Relaxed crystal structures

In4C3 (I-43d), relaxed in r2SCAN+rVV10:
{"group": "I-43d", "cell": {"a": 8.104}, "sites": [["C", "12b", 0.875, 0, 0.25], ["In", "16c", 0.2865, 0.2865, 0.2865]]}
